Relaxed point defects in Hf2ReIr (Amm2)

Each is one defect in a periodic cell, named by the atoms that it adds and removes. Nearby atoms may have rearranged, and its site needn't be the most stable one. Unless it was free, the lattice is the bulk crystal's, which may come from another functional.

One interstitial O atom (Hf8Ir4ORe4), relaxed in r2SCAN with the lattice free:
17
Lattice="0.0001 -2.7612 10.8166 4.5635 4.1419 -16.2249 -0.0001 4.4435 5.5118" pbc="T T T"
Hf 4.523 4.464 -13.95
O 4.523 5.314 -11.734
Re 4.523 3.265 -11.323
Hf 4.523 6.084 -9.694
Hf 4.523 3.029 -8.489
Re 4.523 5.464 -6.967
Re 4.523 2.297 -5.888
Hf 4.523 4.804 -4.315
Ir 2.259 3.19 -3.639
Hf 2.207 5.595 -2.144
Re 4.523 4.515 -1.594
Hf 2.268 2.525 -0.937
Ir 2.353 4.879 0.674
Ir 2.224 1.809 1.769
Hf 2.276 4.214 3.264
Hf 2.214 1.145 4.471
Ir 2.129 3.498 6.083
